Relaxed structures: P63/mmc Hf(0001) on Fm-3m BaS(100)

12 cells of Hf(0001) on 5 of BaS(100), with [11-20] along [001]; the film is strained by +0.4% and −3.4% in the plane and +0.5% along its normal. The learned potential PET-MAD placed the film on the substrate, for up to three pairs of terminations. DFT then relaxed up to 6 Å on each side of the interface, with the rest of the substrate held and the rest of the film rigid, and the same atoms of each slab alone.

The interface (Ba30Hf60S30), relaxed in r2SCAN+rVV10:
120
Lattice="4.517 4.517 0 -13.551 9.034 0 0 0 43.2" pbc="T T F"
S 0.002 0.002 7.06
Ba -2.255 2.259 7.054
S -4.515 4.519 7.06
S 0.002 4.519 7.06
Ba -6.772 6.776 7.054
Ba -2.255 6.776 7.054
S -9.032 9.036 7.06
S -4.515 9.036 7.06
Ba -11.289 11.293 7.054
Ba -6.772 11.293 7.054
Ba 0.004 0.004 10.194
S -2.257 2.264 10.185
S 2.26 2.264 10.185
Ba -4.513 4.521 10.194
Ba 0.004 4.521 10.194
S -6.774 6.781 10.185
S -2.257 6.781 10.185
Ba -9.03 9.038 10.194
Ba -4.513 9.038 10.194
S -6.774 11.298 10.185
S 0 0 13.402
Ba -2.259 2.259 13.402
Ba 2.259 2.259 13.402
S -4.517 4.517 13.402
S 0 4.517 13.402
Ba -6.776 6.776 13.402
Ba -2.259 6.776 13.402
S -9.034 9.034 13.402
S -4.517 9.034 13.402
Ba -6.776 11.293 13.402
Ba 0 0 16.596
S -2.259 2.259 16.596
S 2.259 2.259 16.596
Ba -4.517 4.517 16.596
Ba 0 4.517 16.596
S -6.776 6.776 16.596
S -2.259 6.776 16.596
Ba -9.034 9.034 16.596
Ba -4.517 9.034 16.596
S -6.776 11.293 16.596
Ba -2.238 2.235 19.691
Ba -2.282 6.797 19.731
S -9.028 9.026 19.729
Ba -6.769 11.284 19.672
S -4.47 4.467 19.829
S -0.03 4.545 19.837
Ba -6.759 6.756 19.815
S -4.521 9.035 19.836
Ba -11.286 11.284 19.814
S -9.033 13.548 19.809
Ba -9.001 8.997 22.836
S -6.801 6.794 22.921
S -11.2 11.196 22.949
Ba 0.094 4.419 22.996
Ba -4.538 4.529 23.009
Ba -8.994 13.507 23
Ba -4.577 9.087 23.078
S -2.382 6.89 23.977
S -6.862 11.373 24.045
S -2.065 2.059 24.058
Hf -7.005 6.998 25.54
Hf -10.905 10.899 25.599
Hf -0.242 2.539 26.109
Hf 1.971 4.752 26.109
Hf -1.082 5.592 26.112
Hf -4.073 6.251 26.07
Hf -9.962 7.822 26.069
Hf -1.743 8.582 26.07
Hf -7.831 9.954 26.069
Hf -3.311 3.302 26.156
Hf -8.545 13.052 26.215
Hf -4.808 9.316 26.312
Hf -0.857 0.848 28.538
Hf 1.454 3.055 28.527
Hf -1.567 3.837 28.532
Hf -7.558 5.394 28.523
Hf 0.671 6.073 28.533
Hf -2.38 6.888 28.492
Hf -5.404 7.546 28.523
Hf -8.323 8.313 28.549
Hf -11.316 9.156 28.467
Hf -6.177 10.683 28.531
Hf -9.167 11.306 28.468
Hf -4.58 4.569 28.596
Hf -0.287 2.534 31.087
Hf -3.299 3.287 31.087
Hf 1.971 4.793 31.087
Hf -1.04 5.545 31.087
Hf -4.052 6.298 31.087
Hf -7.063 7.051 31.087
Hf -10.074 7.804 31.087
Hf -1.793 8.557 31.087
Hf -4.804 9.309 31.087
Hf -7.816 10.062 31.087
Hf -10.827 10.815 31.087
Hf -8.569 13.074 31.087
Hf -0.831 0.812 33.66
Hf 1.428 3.071 33.66
Hf -1.584 3.824 33.66
Hf -4.595 4.577 33.66
Hf -7.606 5.329 33.66
Hf 0.675 6.082 33.66
Hf -2.337 6.835 33.66
Hf -5.348 7.588 33.66
Hf -8.359 8.341 33.66
Hf -11.37 9.094 33.66
Hf -6.101 10.599 33.66
Hf -9.112 11.352 33.66
Hf -0.289 2.523 36.098
Hf -3.3 3.276 36.098
Hf 1.97 4.781 36.098
Hf -1.041 5.534 36.098
Hf -4.053 6.287 36.098
Hf -7.064 7.04 36.098
Hf -10.075 7.793 36.098
Hf -1.794 8.546 36.098
Hf -4.806 9.298 36.098
Hf -7.817 10.051 36.098
Hf -10.828 10.804 36.098
Hf -8.57 13.063 36.098

The strained slab of P63/mmc Hf(0001) alone (Hf60), relaxed in r2SCAN+rVV10:
60
Lattice="4.517 4.517 0 -13.551 9.034 0 0 0 23.04" pbc="T T F"
Hf -0.283 2.541 6.543
Hf -3.295 3.294 6.543
Hf 1.976 4.8 6.544
Hf -1.035 5.553 6.543
Hf -4.047 6.305 6.544
Hf -7.058 7.059 6.544
Hf -10.07 7.811 6.544
Hf -1.788 8.564 6.544
Hf -4.8 9.316 6.543
Hf -7.811 10.07 6.543
Hf -10.823 10.822 6.544
Hf -8.564 13.081 6.543
Hf -0.818 0.817 8.924
Hf 1.44 3.075 8.924
Hf -1.571 3.828 8.923
Hf -4.583 4.581 8.925
Hf -7.594 5.334 8.924
Hf 0.687 6.087 8.924
Hf -2.324 6.839 8.924
Hf -5.335 7.593 8.924
Hf -8.347 8.345 8.924
Hf -11.358 9.098 8.924
Hf -6.088 10.604 8.924
Hf -9.1 11.357 8.924
Hf -0.268 2.52 11.52
Hf -3.279 3.273 11.52
Hf 1.991 4.779 11.52
Hf -1.021 5.532 11.52
Hf -4.032 6.285 11.52
Hf -7.043 7.037 11.52
Hf -10.055 7.79 11.52
Hf -1.773 8.543 11.52
Hf -4.785 9.296 11.52
Hf -7.796 10.049 11.52
Hf -10.807 10.802 11.52
Hf -8.549 13.06 11.52
Hf -0.811 0.799 14.092
Hf 1.447 3.057 14.092
Hf -1.564 3.81 14.092
Hf -4.575 4.563 14.092
Hf -7.587 5.316 14.092
Hf 0.694 6.069 14.092
Hf -2.317 6.821 14.092
Hf -5.328 7.574 14.092
Hf -8.34 8.327 14.092
Hf -11.351 9.08 14.092
Hf -6.081 10.586 14.092
Hf -9.092 11.338 14.092
Hf -0.269 2.509 16.53
Hf -3.28 3.262 16.53
Hf 1.99 4.768 16.53
Hf -1.022 5.521 16.53
Hf -4.033 6.273 16.53
Hf -7.044 7.026 16.53
Hf -10.056 7.779 16.53
Hf -1.775 8.532 16.53
Hf -4.786 9.285 16.53
Hf -7.797 10.038 16.53
Hf -10.809 10.79 16.53
Hf -8.55 13.049 16.53
